Relaxed structures: Mo0.5W0.5S2 on PtTeS

In the stack, the two sheets are strained by up to about 3% to share a cell.

The stack (Mo14Pt19S75Te19W14), relaxed in r2SCAN+rVV10:
141
Lattice="16.5875 0 0 -8.2934 14.3644 0 0 0 23.0743" pbc="T T F"
Te 2.184 0.255 7.027
Te 8.729 1.015 7.03
Te 15.28 1.763 7.027
Te 5.235 2.524 7.029
Te 11.787 3.276 7.03
Te 1.743 4.028 7.028
Te 8.293 4.79 7.03
Te -1.748 5.538 7.03
Te 4.803 6.298 7.03
Te 11.347 7.054 7.03
Te 1.308 7.807 7.031
Te 7.861 8.568 7.03
Te -2.187 9.322 7.032
Te 4.37 10.08 7.031
Te -5.674 10.838 7.03
Te 0.873 11.595 7.032
Te 7.427 12.348 7.028
Te -2.623 13.11 7.03
Te 3.935 13.862 7.03
Pt 0.002 0.001 8.441
Pt 6.546 0.761 8.441
Pt 13.098 1.516 8.443
Pt 3.056 2.268 8.445
Pt 9.604 3.029 8.444
Pt -0.437 3.778 8.444
Pt 6.113 4.536 8.445
Pt 12.658 5.292 8.444
Pt 2.621 6.042 8.441
Pt 9.167 6.804 8.445
Pt -0.877 7.556 8.441
Pt 5.679 8.313 8.441
Pt -4.371 9.07 8.443
Pt 2.184 9.826 8.438
Pt 8.731 10.583 8.444
Pt -1.314 11.342 8.439
Pt 5.244 12.097 8.441
Pt -4.804 12.854 8.444
Pt 1.749 13.615 8.438
S 4.361 0.511 9.632
S 10.918 1.27 9.626
S 0.873 2.012 9.634
S 7.421 2.781 9.631
S 13.969 3.526 9.635
S 3.928 4.28 9.634
S 10.475 5.043 9.634
S 0.432 5.785 9.628
S 6.989 6.549 9.633
S -3.066 7.302 9.629
S 3.497 8.053 9.621
S 10.037 8.818 9.635
S -0.008 9.572 9.614
S 6.559 10.328 9.628
S -3.503 11.093 9.626
S 3.065 11.847 9.616
S -6.983 12.603 9.633
S -0.439 13.369 9.619
S 6.123 14.115 9.629
S 2.091 0.511 12.929
S -0.881 1.537 12.929
S 7.422 1.525 12.943
S 4.459 2.561 12.93
S 12.747 2.558 12.934
S 1.499 3.597 12.932
S 9.785 3.582 12.928
S -1.465 4.621 12.933
S 6.825 4.616 12.93
S 12.164 5.643 12.929
S 3.862 5.653 12.938
S 0.91 6.685 12.95
S 9.192 6.669 12.923
S -2.048 7.702 12.945
S 6.229 7.704 12.937
S -5.013 8.72 12.932
S 8.598 9.748 12.93
S -5.609 11.796 12.934
S 8.002 12.823 12.933
S -3.238 13.839 12.942
S 5.036 13.844 12.948
S 10.373 0.5 12.951
S 3.268 8.733 12.96
S 0.32 9.75 12.973
S -2.638 10.769 12.952
S 5.629 10.777 12.952
S 2.67 11.795 12.971
S -0.276 12.813 12.97
Mo 0.305 0.17 14.502
W 8.607 0.168 14.528
Mo 5.635 1.192 14.511
W 13.939 1.195 14.509
W 2.685 2.224 14.502
Mo 10.966 2.219 14.511
Mo -0.286 3.247 14.504
W 8.015 3.247 14.505
Mo 5.043 4.274 14.504
W 13.35 4.272 14.501
W 2.093 5.305 14.511
Mo 10.375 5.298 14.498
Mo -0.876 6.326 14.516
W 7.422 6.329 14.502
W -3.827 7.353 14.506
Mo 4.453 7.355 14.518
W 1.504 8.38 14.537
Mo 9.785 8.377 14.501
Mo -1.468 9.402 14.532
W 6.831 9.41 14.512
W -4.421 10.429 14.51
Mo 3.859 10.432 14.537
W 0.909 11.455 14.547
Mo 9.191 11.456 14.504
Mo -2.064 12.479 14.529
W 6.237 12.485 14.516
W -5.017 13.508 14.507
Mo 3.264 13.507 14.532
S 2.087 0.515 16.075
S 10.378 0.52 16.097
S -0.873 1.538 16.078
S 7.416 1.543 16.086
S 4.453 2.566 16.079
S 12.752 2.566 16.079
S 1.496 3.59 16.077
S 9.785 3.594 16.077
S -1.47 4.611 16.08
S 6.826 4.617 16.074
S 3.865 5.639 16.083
S 12.159 5.639 16.07
S 0.903 6.661 16.094
S 9.194 6.666 16.073
S -2.065 7.687 16.092
S 6.24 7.696 16.082
S -5.021 8.716 16.077
S 3.277 8.716 16.104
S 0.31 9.741 16.111
S 8.607 9.746 16.079
S -2.66 10.77 16.096
S 5.652 10.776 16.094
S -5.615 11.797 16.078
S 2.681 11.801 16.112
S -0.286 12.828 16.107
S 8.014 12.826 16.078
S -3.253 13.852 16.09
S 5.054 13.855 16.092
